Relaxed structures: amorphous SiO2/HfO2 with an oxide layer of 75% Ba and 25% Pa

Each slab has the added oxide between SiO2 below and HfO2 above. Learned potentials melted, quenched and relaxed it. DFT then relaxed only its middle, for up to 12 steps.

A slab (Ba6Hf24O107Pa2Si24), relaxed in r2SCAN:
163
Lattice="10.5 0 0 0 10.5 0 0 0 30" pbc="T T F"
O 8.869 8.301 5.414
O 10.175 5.834 5.535
O 0.759 0.532 5.672
O 0.396 3.266 5.717
O 6.502 7.397 5.661
O 6.655 10.052 5.664
O 6.299 2.237 5.801
O 8.28 4 5.816
O 0.887 8.255 5.976
Si 10.03 7.358 6.102
Si 7.415 8.677 6.059
Si 9.808 4.388 6.21
O 5.803 4.938 6.213
Si 6.811 3.659 6.407
Si 0.844 1.93 6.522
Si 6.358 0.833 6.645
Si 0.954 9.727 6.657
Si 6.037 6.415 6.857
O 2.39 1.992 7.085
O 2.43 9.941 7.325
O 4.859 0.7 7.362
O 7.738 0.859 7.544
O 4.779 7.23 7.499
O 10.222 1.77 7.722
O 9.678 7.114 7.665
O 7.6 8.695 7.701
O 10.159 9.803 7.679
Si 3.263 0.778 7.796
O 9.866 4.404 7.825
O 6.827 3.411 8.004
O 7.197 6.24 8.015
Si 9.21 0.554 8.191
Si 8.287 7.394 8.434
O 2.878 5.903 8.566
O 4.265 3.652 8.823
Si 3.914 7.117 8.842
O 1.49 3.872 9.236
Si 5.809 3.191 9.28
Si 10.418 4.265 9.33
O 3.341 0.906 9.383
Si 2.973 4.469 9.358
O 3.212 8.433 9.454
O 9.037 0.534 9.813
O 5.935 1.734 9.828
O 8.551 7.645 9.988
O 9.626 3.098 10.13
O 4.977 6.735 10.085
O 0.702 7.964 10.081
O 10.141 5.58 10.228
O 6.11 4.366 10.419
Si 9.968 7.127 10.724
Si 2.097 8.53 10.679
Ba 6.189 9.991 10.757
Si 2.891 0.862 10.926
Si 9.241 1.757 10.892
O 3.441 4.809 10.889
Si 4.973 5.364 10.982
O 1.823 10.125 10.956
O 2.133 2.241 11.279
O 7.834 1.891 11.671
O 4.077 0.614 12.01
O 10.306 1.346 12.041
O 2.517 7.912 12.074
O 9.818 7.362 12.277
Si 1.095 2.292 12.551
O 5.222 5.554 12.586
O 5.754 2.995 12.999
O 0.692 3.71 13.027
Si 7.154 2.124 13.102
O 6.192 8.581 13.291
Ba 0.485 9.408 13.507
O 6.643 0.655 13.553
O 1.859 1.302 13.623
Si 5.267 4.398 13.759
Ba 9.614 5.329 13.854
O 8.089 2.847 14.15
Ba 3.885 7.45 14.078
Pa 3.942 1.502 14.211
O 3.823 3.971 14.368
Si 6.24 9.749 14.362
O 4.685 10.104 14.816
O 6.297 4.953 14.878
O 2.085 8.493 15.39
O 5.396 2.409 15.729
O 7.151 9.522 15.684
O 2.906 1.824 15.989
Hf 7.322 3.46 15.981
O 0.061 6.526 16.048
O 10.127 9.685 16.006
O 9.008 4.388 16.256
Hf 0.891 8.251 16.836
O 7.909 1.763 16.888
Pa 3.803 3.384 17.018
Hf 8.554 10.278 16.953
O 4.176 5.427 17.322
Ba 6.942 6.908 17.254
Hf 0.001 5.121 17.545
O 6.648 3.988 17.949
O 1.994 4.104 17.899
O 8.52 8.796 18.185
O 1.426 6.681 18.266
O 9.005 6.05 18.393
O 1.484 9.421 18.396
O 9.871 3.425 18.698
Hf 8.195 2.507 18.784
O 8.875 0.661 18.901
O 4.359 2.382 18.922
Hf 3.19 6.061 19.038
O 5.38 9.536 19.088
O 5.342 6.416 19.304
Hf 5.7 4.255 19.853
Hf 5.226 0.785 20.088
O 6.647 2.445 20.107
Hf 8.786 9.502 20.133
Ba 1.412 2.628 20.191
O 3.31 7.733 20.185
Hf 1.554 8.899 20.229
Hf 9.038 6.266 20.349
O 10.237 7.947 20.296
O 3.7 4.698 20.436
O 7.464 7.813 20.387
Hf 5.47 8.084 20.443
O 7.261 5.063 20.722
O 0.043 5.1 20.785
O 0.165 10.361 20.765
O 7.004 10.356 20.816
O 3.517 10.494 20.774
O 1.832 1.304 22.387
O 5.336 1.299 22.386
O 8.84 1.303 22.39
O 5.338 6.55 22.396
O 1.836 6.555 22.399
O 8.843 6.552 22.395
O 1.839 4.027 22.595
O 5.335 4.023 22.584
O 8.84 4.026 22.59
O 1.84 9.274 22.587
O 5.341 9.272 22.581
O 8.844 9.275 22.584
Hf 0.09 5.144 22.883
Hf 3.588 5.141 22.882
Hf 7.088 5.14 22.876
Hf 0.091 10.394 22.873
Hf 3.59 10.389 22.866
Hf 7.092 10.39 22.87
Hf 1.837 2.552 23.977
Hf 5.336 2.552 23.972
Hf 8.838 2.554 23.977
Hf 1.84 7.808 23.982
Hf 5.341 7.806 23.976
Hf 8.842 7.806 23.977
O 0.088 1.261 24.347
O 3.586 1.258 24.338
O 7.087 1.259 24.343
O 7.093 6.51 24.347
O 0.087 3.703 24.409
O 3.59 3.7 24.409
O 7.085 3.7 24.399
O 0.089 6.513 24.357
O 3.59 6.513 24.353
O 0.091 8.957 24.404
O 3.593 8.955 24.4
O 7.091 8.952 24.398

A slab (Ba6Hf24O107Pa2Si24), relaxed in r2SCAN:
163
Lattice="10.5 0 0 0 10.5 0 0 0 30" pbc="T T F"
O 4.819 0.511 5.397
O 5.513 8.206 5.548
O 2.461 5.691 5.56
O 10.147 10.12 5.637
O 2.208 0.648 5.725
O 5.112 5.533 5.737
O 7.657 6.452 5.702
O 1.726 8.403 5.663
O 7.354 10.024 5.664
O 3.628 3.132 5.751
O 10.402 6.494 5.931
Si 5.764 9.775 5.992
Si 3.611 1.467 6.073
Si 6.106 6.777 6.14
Si 1.202 9.896 6.143
Si 3.704 4.766 6.163
Si 1.471 6.856 6.198
Si 8.765 9.824 6.481
Si 8.962 6.721 6.672
O 8.879 8.307 7.077
O 5.441 9.821 7.599
O 8.666 0.412 7.671
O 3.866 1.414 7.674
O 6.324 6.992 7.746
O 1.096 9.805 7.747
O 8.414 3.063 7.819
O 3.632 4.993 7.784
O 1.766 6.825 7.807
O 8.94 5.704 7.952
Si 5.03 0.634 8.49
O 6.371 1.542 8.541
Si 7.987 1.631 8.468
Si 3.048 6.274 8.628
Si 8.961 4.293 8.749
O 0.527 1.514 8.818
O 4.09 7.516 8.827
O 0.04 3.918 9.109
Si 0.823 10.489 9.147
Si 5.662 7.242 9.175
O 2.439 2.989 9.838
Si 0.801 2.733 9.865
O 5.776 5.803 9.922
O 4.572 0.221 9.99
O 8.509 1.544 9.979
O 10.185 9.687 9.971
O 2.587 5.819 10.114
O 6.372 8.366 10.084
O 2.073 10.393 10.13
O 8.213 4.353 10.193
Si 3.339 0.134 11.045
O 4.74 3.619 11.049
Si 3.213 3.062 11.238
O 0.371 2.454 11.345
Si 5.426 5.079 11.303
O 6.905 0.069 11.469
Si 8.103 1.153 11.469
O 8.603 8.512 11.548
Si 6.974 8.921 11.5
Si 9.881 9.523 11.537
Si 2.791 5.78 11.713
Si 8.147 4.103 11.794
O 3.316 1.556 11.889
O 4.357 6.002 12.101
O 3.269 9.395 12.121
O 9.333 0.401 12.238
O 7.749 2.536 12.23
O 2.504 4.222 12.214
O 6.737 4.874 12.22
O 1.961 6.928 12.44
O 0.592 9.039 12.471
O 9.225 4.619 12.814
O 6.373 8.34 12.824
Si 2.078 8.505 12.93
Ba 0.262 2.652 13.805
Ba 8.572 6.938 13.774
O 2.416 8.568 14.463
Ba 4.9 9.074 14.773
Ba 6.606 3.541 14.886
O 6.291 6.2 14.911
O 1.974 2.44 15.716
O 8.945 2.693 15.847
O 0.051 5.084 15.981
O 0.072 0.129 16.24
O 6.908 0.713 16.162
Ba 2.757 4.837 16.246
O 8.476 7.493 16.193
Hf 6.773 6.726 16.687
O 3.847 0.492 16.752
Hf 8.859 0.906 16.945
Hf 1.776 1.05 17.031
O 5.195 3.009 17.051
O 7.383 4.72 17.111
O 5.801 8.499 17.263
Pa 9.485 4.189 17.375
O 4.841 5.694 17.358
Ba 0.1 7.975 17.55
Pa 5.543 1.06 17.752
O 0.031 2.001 17.973
O 7.747 2.244 18.289
O 1.732 5.909 18.349
O 8.293 10.034 18.369
Hf 5.733 4.466 18.527
O 1.782 9.914 18.5
O 9.3 5.875 18.619
O 2.476 2.365 18.707
O 6.664 6.445 18.941
Hf 5.592 8.272 19.202
O 4.649 10.101 19.441
O 5.354 2.478 19.564
O 3.864 7.612 19.678
O 9.612 3.618 19.849
Hf 0.6 2.306 19.887
O 4.13 4.716 19.875
Hf 2.528 6.069 20.047
O 9.455 8.008 20.145
Hf 2.759 9.524 20.108
Hf 8.261 6.398 20.208
Hf 7.929 2.531 20.271
Hf 3.53 2.837 20.326
Hf 8.608 9.797 20.323
O 9.689 1.011 20.463
O 7.113 4.401 20.601
O 1.763 4.088 20.722
O 6.991 8.14 20.728
O 7.097 0.738 20.782
O 2.051 0.974 20.794
O 1.693 7.875 20.76
O 3.034 2.617 22.383
O 8.287 2.618 22.401
O 3.03 6.116 22.383
O 8.282 6.121 22.401
O 3.035 9.631 22.384
O 8.291 9.627 22.401
O 0.504 2.618 22.588
O 5.761 2.62 22.593
O 0.502 6.117 22.584
O 5.756 6.122 22.587
O 0.507 9.62 22.589
O 5.762 9.623 22.593
Hf 1.622 0.87 22.87
Hf 6.876 0.871 22.887
Hf 1.618 4.368 22.867
Hf 6.872 4.37 22.883
Hf 1.617 7.869 22.866
Hf 6.871 7.871 22.884
Hf 4.281 2.619 23.974
Hf 9.539 2.615 23.984
Hf 4.28 6.119 23.971
Hf 9.536 6.116 23.983
Hf 4.284 9.623 23.972
Hf 9.541 9.618 23.984
O 2.991 0.874 24.345
O 2.987 4.371 24.34
O 2.988 7.872 24.335
O 0.188 0.867 24.404
O 5.431 0.87 24.406
O 8.245 0.87 24.363
O 0.184 4.367 24.402
O 5.427 4.372 24.401
O 8.241 4.369 24.357
O 0.184 7.864 24.399
O 5.426 7.87 24.403
O 8.241 7.87 24.357

A slab (Ba6Hf24O107Pa2Si24), relaxed in r2SCAN:
163
Lattice="10.5 0 0 0 10.5 0 0 0 30" pbc="T T F"
O 3.032 5.545 5.432
O 3.666 2.724 5.508
O 1.016 7.548 5.466
O 8.821 7.913 5.733
O 10.329 9.98 5.657
O 4.324 0.111 5.893
O 6.169 8.656 5.857
O 1.853 0.997 6.04
O 6.963 6.157 6.097
Si 2.386 6.914 6.114
O 3.54 8.05 6.094
Si 10.304 8.427 6.135
O 9.912 2.078 6.153
Si 3.625 4.202 6.198
Si 3.38 1.358 6.36
Si 7.364 7.682 6.4
Si 4.714 9.126 6.438
Si 0.332 0.782 6.476
O 7.902 3.769 6.585
O 5.187 4.408 6.566
O 10.488 4.592 6.877
Si 6.7 4.818 6.943
Si 9.413 3.357 7.021
O 2.556 3.998 7.422
O 1.871 6.428 7.597
Si 1.29 4.928 7.833
O 10.494 8.426 7.765
O 3.558 1.579 7.967
O 7.48 7.823 8
O 4.841 9.188 8.039
O 0.295 0.471 8.079
O 9.469 2.91 8.581
O 6.757 5.049 8.554
Si 10.331 9.633 8.855
O 4.723 3.605 9.181
O 8.8 9.742 9.322
Si 4.11 2.106 9.381
O 0.844 4.536 9.356
Si 7.721 8.532 9.414
Si 5.029 9.758 9.531
O 5.176 0.872 9.697
Si 5.574 4.913 9.682
Si 10.145 3.554 9.903
O 4.687 6.268 9.919
O 0.741 9.133 10.097
O 6.472 9.275 10.08
O 3.986 8.933 10.427
O 8.123 7.407 10.473
O 3.061 2.129 10.56
O 9.009 4.465 10.597
O 2.385 7.082 10.941
O 0.093 2.423 10.965
Si 4.011 7.369 10.991
O 6.354 4.629 11.077
Si 1.101 7.999 11.202
O 10.436 6.859 11.418
Si 7.845 4.503 11.717
Si 8.899 7.166 11.857
Si 3.253 2.036 12.232
Ba 6.892 0.762 12.421
Si 0.332 1.669 12.416
O 9.897 0.311 12.489
O 4.571 7.318 12.457
O 4.469 1.05 12.568
O 1.857 1.18 12.564
O 8.193 5.889 12.558
O 1.117 8.767 12.64
O 7.823 3.254 12.68
O 3.227 3.541 12.769
O 8.951 8.457 12.839
Si 10.239 9.419 13.327
Ba 1.18 5.026 13.441
O 10.461 2.631 13.636
Ba 4.91 5.194 13.983
Ba 3.499 9.643 14.321
O 7.216 1.551 14.747
Pa 8.618 3.202 14.935
O 10.437 9.524 14.871
O 3.191 1.569 15.175
O 2.456 6.084 15.167
O 9.762 4.817 15.269
O 6.909 4.371 15.491
O 5.904 9.874 16.088
Si 3.823 2.458 16.331
O 3.973 4.111 16.274
Ba 0.857 0.887 16.501
O 8.971 1.74 16.462
O 5.188 6.385 16.542
Hf 6.998 0.988 16.743
O 5.392 2.203 16.759
O 3.158 8.268 16.754
Hf 3.056 6.054 16.979
Ba 9.367 6.965 16.996
Hf 6.109 4.435 17.327
Hf 5.282 8.364 17.312
O 2.904 2.141 17.636
O 7.146 8.315 18.048
O 7.281 2.809 18.154
O 7.62 5.395 18.191
O 1.268 6.95 18.265
O 2.09 4.626 18.419
O 4.296 9.727 18.6
O 1.08 9.994 18.611
O 7.642 0.291 18.719
O 4.182 7.204 18.7
O 4.795 4.664 18.939
Hf 2.49 8.508 18.904
Hf 3.373 3.141 19.307
O 9.066 7.302 19.67
O 5.166 1.992 19.77
Hf 7.801 8.887 19.834
O 9.697 1.861 19.994
Pa 7.576 2.032 20.035
Hf 1.207 5.632 19.998
Hf 8.013 5.683 20.166
Hf 4.343 0.264 20.283
Hf 0.675 0.501 20.294
O 2.521 1.611 20.259
Hf 4.521 6.141 20.321
O 2.581 7.025 20.502
O 6.382 6.955 20.46
O 9.847 4.768 20.564
O 6.764 4.017 20.69
O 2.649 9.62 20.725
O 9.63 9.701 20.73
O 2.794 4.466 20.784
O 6.178 9.814 20.756
O 0.988 0.4 22.384
O 4.495 0.402 22.379
O 7.998 0.396 22.388
O 0.984 5.648 22.384
O 4.494 5.647 22.38
O 7.99 5.646 22.384
O 0.989 3.123 22.573
O 4.492 3.126 22.573
O 7.989 3.119 22.573
O 0.993 8.375 22.576
O 4.497 8.377 22.564
O 7.999 8.372 22.576
Hf 2.739 4.243 22.866
Hf 6.243 4.244 22.867
Hf 9.738 4.242 22.866
Hf 2.746 9.495 22.862
Hf 6.249 9.495 22.862
Hf 9.745 9.495 22.873
Hf 0.991 1.659 23.965
Hf 4.493 1.66 23.962
Hf 7.991 1.658 23.969
Hf 0.99 6.909 23.965
Hf 4.492 6.912 23.957
Hf 7.992 6.907 23.966
O 2.747 0.371 24.33
O 6.243 0.371 24.332
O 9.746 0.37 24.345
O 2.74 5.623 24.33
O 6.243 5.621 24.336
O 9.74 5.618 24.336
O 2.74 2.811 24.393
O 6.24 2.812 24.397
O 9.739 2.81 24.393
O 2.746 8.062 24.387
O 6.241 8.062 24.388
O 9.743 8.06 24.401

A slab (Ba6Hf24O107Pa2Si24), relaxed in r2SCAN:
163
Lattice="10.5 0 0 0 10.5 0 0 0 30" pbc="T T F"
O 9.397 2.346 5.386
O 0.727 4.237 5.419
O 8.346 4.826 5.393
Si 9.644 3.925 5.787
O 1.41 1.772 5.855
O 10.32 10.194 5.876
O 6.551 6.678 5.999
O 3.377 3.662 6.063
Si 10.37 1.303 6.172
Si 1.814 3.294 6.266
O 2.364 9.515 6.38
Si 7.235 5.285 6.509
O 4.699 8.564 6.604
O 6.019 4.172 6.654
Si 0.819 9.331 6.831
O 4.219 6.012 6.924
Si 4.443 4.417 7.047
Si 5.361 7.169 6.991
O 0.429 7.787 7.16
O 9.6 4.135 7.374
Si 3.451 9.07 7.509
O 9.992 1.498 7.753
O 6.784 0.048 7.905
O 1.483 3.366 7.864
O 7.773 5.666 8.019
O 2.749 7.837 8.346
O 0.869 9.965 8.331
Si 0.24 4.218 8.493
Si 1.226 7.245 8.508
O 5.928 7.349 8.519
O 8.304 8.209 8.454
O 4.053 10.207 8.511
O 4.112 3.984 8.571
O 0.948 5.666 8.604
Si 7.429 6.922 8.947
Si 7.751 9.646 8.916
Si 10.428 0.563 9.006
Si 5.592 0.045 9.067
O 9.036 10.382 9.515
O 0.647 7.893 9.855
O 5.625 1.372 9.989
O 10.166 3.932 9.977
O 6.497 9.499 9.995
O 0.346 1.518 10.207
Si 4.193 3.876 10.185
O 8.12 2.3 10.379
O 5.852 3.853 10.433
O 7.673 6.614 10.494
Si 6.554 2.466 10.787
Si 9.7 2.59 10.777
O 3.378 2.725 10.903
O 3.803 5.318 10.886
Si 0.469 8.256 11.415
O 0.194 9.761 11.809
O 9.852 7.16 11.906
Ba 2.822 0.548 11.997
Si 8.223 7.019 11.971
O 1.911 7.879 12.117
O 9.834 2.567 12.343
O 6.526 2.337 12.445
Si 4.221 5.634 12.406
O 5.108 6.921 12.632
O 7.564 8.316 12.607
O 5.136 10.067 12.73
O 8.063 5.687 12.913
Ba 8.558 0.249 12.988
O 4.88 4.341 13.17
Ba 0.357 4.631 13.262
O 2.852 5.81 13.334
Si 2.178 7.311 13.607
Si 5.919 3.228 13.68
Pa 5.659 8.629 13.944
O 0.828 7.02 14.409
O 3.264 8.18 14.392
Si 7.779 5.513 14.518
O 7.058 3.995 14.574
O 5.16 2.293 14.732
O 6.764 6.61 15.105
O 7.158 9.291 15.203
O 4.036 0.02 15.341
O 9.176 5.312 15.295
O 9.166 1.019 15.4
O 1.351 4.575 15.745
Si 4.27 1.515 15.874
O 1.266 9.852 15.931
Ba 4.077 5.502 16.002
O 2.902 2.358 16.121
Hf 0.326 6.437 16.338
O 5.006 8.017 16.432
Hf 3.031 9.008 16.39
O 9.464 7.935 16.562
Pa 9.836 10.15 16.669
O 2.166 7.192 16.853
Hf 6.993 8.024 16.956
Ba 8.232 3.259 17.102
O 5.113 1.54 17.272
Hf 1.55 3.339 17.271
O 0.089 1.939 17.759
O 7.403 6.262 17.787
O 7.855 9.783 17.773
O 0.061 5 17.889
O 3.019 4.406 18.248
O 3.508 9.769 18.193
O 0.153 9.978 18.672
Hf 4.346 0.869 18.975
O 2.58 1.845 19.11
O 6.292 8.187 19.086
O 7.36 1.49 19.216
O 7.48 4.232 19.33
O 0.82 7.316 19.459
Hf 0.527 1.315 19.741
Ba 3.698 7.593 19.744
Hf 7.394 9.889 19.706
Hf 0.295 5.411 19.814
Hf 7.252 6.364 19.78
O 4.868 2.782 19.939
O 0.914 3.372 19.912
Hf 3.06 3.677 20.063
O 8.616 8.251 20.177
Hf 10.498 8.842 20.343
Hf 6.769 2.859 20.401
O 5.503 0.038 20.462
O 9.219 0.261 20.601
O 9.029 5.631 20.641
O 5.519 5.664 20.575
O 1.638 10.402 20.642
O 2.174 5.426 20.654
O 0.192 1.687 22.218
O 3.698 1.683 22.216
O 7.198 1.684 22.217
O 0.191 6.938 22.231
O 3.697 6.934 22.228
O 7.199 6.936 22.23
O 0.2 4.411 22.424
O 3.7 4.409 22.42
O 7.202 4.41 22.422
O 0.199 9.658 22.417
O 3.7 9.656 22.414
O 7.201 9.656 22.417
Hf 1.95 0.272 22.699
Hf 5.451 0.271 22.7
Hf 8.949 0.274 22.702
Hf 1.95 5.524 22.713
Hf 5.452 5.523 22.713
Hf 8.95 5.527 22.717
Hf 0.2 2.935 23.805
Hf 3.7 2.934 23.802
Hf 7.201 2.933 23.805
Hf 0.199 8.191 23.812
Hf 3.7 8.19 23.809
Hf 7.2 8.189 23.811
O 1.949 1.641 24.17
O 5.45 1.64 24.172
O 8.948 1.641 24.177
O 1.954 4.082 24.236
O 5.45 4.08 24.235
O 8.952 4.082 24.237
O 1.947 6.895 24.184
O 5.449 6.894 24.185
O 8.947 6.895 24.192
O 1.951 9.337 24.23
O 5.449 9.336 24.231
O 8.95 9.338 24.233

A slab (Ba6Hf24O107Pa2Si24), relaxed in r2SCAN:
163
Lattice="10.5 0 0 0 10.5 0 0 0 30" pbc="T T F"
O 6.332 1.3 5.348
O 9.19 0.723 5.369
O 3.861 0.31 5.512
O 1.359 10.039 5.595
O 3.289 8.157 5.776
O 3.444 5.372 5.928
Si 7.74 1.018 6.123
Si 10.483 0.13 6.24
Si 4.929 1.329 6.202
Si 2.856 9.693 6.158
O 4.402 2.863 6.282
Si 3.821 6.833 6.555
O 5.456 6.79 6.572
O 7.414 4.981 6.841
O 1.947 3.514 6.927
Si 3.469 4.04 6.878
O 8.003 7.577 6.938
O 7.447 10.14 6.905
O 0.426 1.409 7.11
O 7.867 2.301 7.109
O 9.841 3.925 7.076
O 9.927 9.384 7.114
Si 6.879 6.454 7.266
Si 0.567 2.962 7.502
Si 8.284 3.799 7.537
Si 8.409 9.022 7.543
O 5.157 0.792 7.736
O 3.045 9.826 7.788
O 3.082 6.84 8.033
O 3.98 4.497 8.383
O 5.314 8.679 8.556
Si 4.472 10.071 8.561
O 6.716 6.516 8.886
O 0.556 2.949 9.12
O 8.104 3.951 9.129
O 8.279 9.181 9.135
Si 3.265 5.716 9.212
Si 5.587 7.459 9.651
O 9.002 1.453 9.935
O 1.875 5.179 9.915
O 4.385 6.458 10.125
O 4.3 10.37 10.147
Si 8.774 3.048 10.368
Si 1.121 3.732 10.439
Si 8.388 10.461 10.36
O 6.812 0.305 10.556
Ba 9.834 7.39 10.552
O 10.043 3.972 11.013
O 5.96 8.34 10.966
Si 5.582 9.932 11.084
O 1.417 8.62 11.308
O 2.011 2.913 11.418
O 7.701 2.943 11.559
O 9.072 9.736 11.577
O 8.121 5.918 12.275
O 5.127 10.386 12.551
Si 1.599 8.04 12.769
Ba 2.532 0.953 12.854
O 2.925 7.099 12.882
O 0.268 6.974 12.97
Si 7.41 3.054 13.133
Si 6.886 5.826 13.346
O 5.49 6.613 13.271
O 6.383 4.264 13.422
O 6.777 1.687 13.715
Si 5.86 0.334 13.965
O 8.759 3.377 14
Pa 9.771 5.376 13.987
Si 4.007 6.619 13.989
O 1.473 9.126 13.98
O 1.002 4.347 14.409
O 3.509 5.155 14.524
Ba 9.334 9.272 14.477
O 6.838 9.729 14.502
O 7.814 6.267 14.651
O 4.55 0.784 14.792
O 4.092 7.675 15.175
Si 2.385 4.292 15.336
O 2.792 2.736 15.452
O 10.476 6.704 15.644
Ba 6.353 7.963 16.321
Ba 7.751 2.302 16.492
Ba 2.2 8.087 16.524
Hf 4.009 1.51 16.607
O 5.577 5.563 16.72
O 8.968 0.11 16.83
O 2.02 4.973 16.768
O 8.963 5.041 17.035
Si 9.672 6.513 17.053
O 5.284 2.868 17.206
O 8.909 7.91 17.241
O 5.301 0.044 17.32
O 2.503 0.556 17.605
Pa 5.36 4.837 18.442
O 0.092 6.278 18.45
Hf 8.957 9.755 18.534
O 3.514 6.275 18.6
O 7.336 3.437 18.843
O 3.37 3.565 18.813
Hf 1.879 4.968 18.812
O 7.046 8.688 18.841
O 0.387 8.816 18.758
O 0.19 3.666 18.932
O 7.271 6.006 18.873
O 3.635 9.042 19.048
Hf 8.887 4.765 19.157
Hf 5.567 10.029 19.183
Hf 1.795 10.194 19.25
O 7.506 0.628 19.402
O 10.344 0.7 19.416
O 5.127 1.191 20.208
Hf 0.297 2.339 20.428
Hf 7.003 2.252 20.413
O 1.817 6.324 20.419
O 5.335 6.345 20.406
Hf 7.156 7.363 20.402
Hf 0.143 7.517 20.396
Hf 3.635 7.453 20.351
O 2.111 1.185 20.518
Hf 3.626 2.521 20.492
O 9.048 6.162 20.629
O 8.901 3.256 20.837
O 5.414 3.603 20.835
O 8.931 8.75 20.775
O 1.889 3.675 20.913
O 1.839 8.846 20.924
O 5.454 8.81 20.924
O 0.159 2.392 22.538
O 3.655 2.393 22.54
O 7.157 2.392 22.54
O 0.159 7.643 22.543
O 3.656 7.642 22.544
O 7.154 7.644 22.543
O 0.156 4.914 22.731
O 3.657 4.914 22.736
O 7.157 4.914 22.734
O 0.156 10.164 22.734
O 3.659 10.166 22.733
O 7.155 10.164 22.737
Hf 1.906 3.796 23.024
Hf 5.406 3.797 23.024
Hf 8.906 3.796 23.024
Hf 1.907 9.046 23.027
Hf 5.405 9.045 23.03
Hf 8.906 9.046 23.028
Hf 0.157 1.131 24.12
Hf 3.658 1.131 24.121
Hf 7.157 1.129 24.122
Hf 0.157 6.379 24.122
Hf 3.656 6.38 24.125
Hf 7.157 6.38 24.123
O 1.905 2.42 24.497
O 5.407 2.414 24.491
O 8.906 2.416 24.493
O 1.906 7.67 24.499
O 5.404 7.665 24.499
O 8.907 7.667 24.497
O 1.908 10.48 24.55
O 1.904 5.229 24.551
O 5.407 5.225 24.553
O 8.907 5.227 24.551
O 5.406 10.474 24.558
O 8.907 10.476 24.554

A slab (Ba6Hf24O107Pa2Si24), relaxed in r2SCAN:
163
Lattice="10.5 0 0 0 10.5 0 0 0 30" pbc="T T F"
O 3.067 4.83 5.406
O 5.625 4.54 5.526
O 4.667 7.1 5.474
O 2.52 8.545 5.601
O 5.421 1.825 5.787
O 1.335 2.779 5.816
Si 4.436 5.567 5.92
O 0.04 7.7 5.936
O 4.965 9.688 5.919
O 0.708 10.421 5.858
O 9.241 5.176 6.046
Si 4.02 8.399 6.21
O 3.071 0.876 6.307
O 7.597 3.036 6.285
Si 1.106 8.886 6.319
Si 1.522 1.25 6.421
Si 5.995 3.208 6.391
Si 2.011 4.146 6.448
Si 4.64 0.647 6.552
Si 10.241 6.297 6.714
O 1.077 5.396 6.902
Si 8.636 4.002 7.016
O 4.352 5.691 7.541
O 9.753 3.099 7.757
O 2.792 3.655 7.801
O 3.855 8.33 7.84
O 5.402 3.393 7.915
O 1.316 8.785 7.945
O 1.115 1.322 7.966
O 5.012 0.699 8.137
O 9.558 6.74 8.133
O 7.817 4.798 8.172
Si 4.153 4.334 8.4
O 9.188 1.008 8.805
Si 10.461 2.067 8.775
Si 2.661 8.774 8.862
Si 8.626 5.834 9.102
O 7.138 9.946 9.429
Si 5.76 0.357 9.528
O 2.678 7.343 9.789
Si 8.043 0.751 9.874
O 4.066 4.856 9.914
O 7.66 6.806 9.94
O 2.603 10 9.889
O 6.659 1.697 9.971
O 9.691 5.136 10.098
O 0.405 2.269 10.301
Si 3.813 6.435 10.505
O 5.168 7.305 10.477
O 4.883 10.369 10.771
Si 6.666 7.262 11.145
O 8.786 0.886 11.304
Si 3.329 10.259 11.369
Si 10.025 1.952 11.68
Si 9.992 4.857 11.655
O 9.387 3.404 11.946
O 1.06 4.969 11.992
O 3.517 5.929 12.029
O 6.498 5.927 12.132
O 7.039 8.434 12.143
O 3.094 1.084 12.194
Ba 4.814 3.01 12.298
O 3.029 8.905 12.266
O 9.118 5.832 12.624
O 0.138 1.362 12.974
Si 2.248 5.482 12.984
Si 7.64 5.41 13.173
O 7.266 3.852 13.326
Si 2.086 8.5 13.613
O 1.821 6.877 13.651
O 0.68 9.216 13.714
Ba 8.799 9.913 13.653
O 2.765 4.325 13.975
Ba 5.336 7.688 14.25
O 6.098 2.046 14.43
O 7.427 5.909 14.691
Ba 1.646 0.945 14.817
O 3.037 8.881 14.862
Hf 6.889 3.814 15.316
O 5.153 4.762 15.638
Si 5.357 1.466 15.742
O 3.841 2.034 15.763
O 8.147 8.726 15.912
O 5.584 10.389 15.918
O 9.661 1.196 16.219
O 8.652 3.849 16.221
O 2.095 5.76 16.338
Pa 3.245 4.233 16.363
Ba 9.381 6.373 16.556
O 6.212 2.313 16.897
O 5.506 7.784 16.901
Hf 6.827 9.31 17.105
O 1.575 2.807 17.161
Ba 2.652 8.218 17.322
Pa 9.663 2.539 17.592
O 0.503 7.254 18.223
O 1.22 0.167 18.273
O 4.109 3.066 18.429
O 4.058 5.627 18.412
O 7.233 5.557 18.432
O 7.3 0.339 18.486
O 10.221 4.407 18.533
O 4.079 0.547 18.692
Hf 5.689 6.849 18.668
Hf 2.401 1.827 18.756
Hf 5.902 1.896 18.938
O 7.158 8.316 18.954
O 7.83 2.888 19.138
O 4.465 8.206 19.537
O 0.324 2.14 19.61
Hf 4.05 4.483 20.058
Hf 7.469 4.598 20.105
Hf 0.456 7.313 20.066
O 9.562 8.807 20.127
Hf 0.436 10.43 20.102
O 2.398 3.34 20.217
O 1.847 8.771 20.198
Hf 7.683 9.803 20.213
Hf 0.542 4.098 20.306
Hf 3.821 9.816 20.279
O 5.71 3.335 20.362
O 1.865 5.798 20.631
O 5.724 5.853 20.64
O 5.764 0.368 20.654
O 2.267 0.727 20.725
O 9.088 0.662 20.747
O 9.341 5.629 20.701
O 0.439 4.598 22.35
O 7.436 4.598 22.349
O 0.437 9.849 22.348
O 3.936 9.847 22.349
O 7.437 9.848 22.346
O 3.936 4.597 22.351
O 0.439 1.875 22.543
O 3.938 1.875 22.544
O 7.437 1.874 22.542
O 0.438 7.125 22.543
O 3.938 7.123 22.546
O 7.438 7.124 22.542
Hf 2.187 0.762 22.833
Hf 5.687 0.761 22.832
Hf 9.188 0.762 22.831
Hf 2.187 6.011 22.835
Hf 5.687 6.01 22.834
Hf 9.188 6.011 22.834
Hf 0.438 3.347 23.932
Hf 3.938 3.346 23.934
Hf 7.438 3.346 23.933
Hf 0.438 8.598 23.933
Hf 3.939 8.597 23.933
Hf 7.438 8.597 23.93
O 2.185 4.641 24.309
O 5.687 4.643 24.309
O 9.187 4.64 24.306
O 2.185 9.892 24.307
O 5.688 9.892 24.306
O 9.186 9.891 24.304
O 2.189 2.199 24.357
O 5.688 2.201 24.357
O 9.187 2.199 24.356
O 9.188 7.45 24.358
O 2.188 7.45 24.359
O 5.689 7.452 24.356
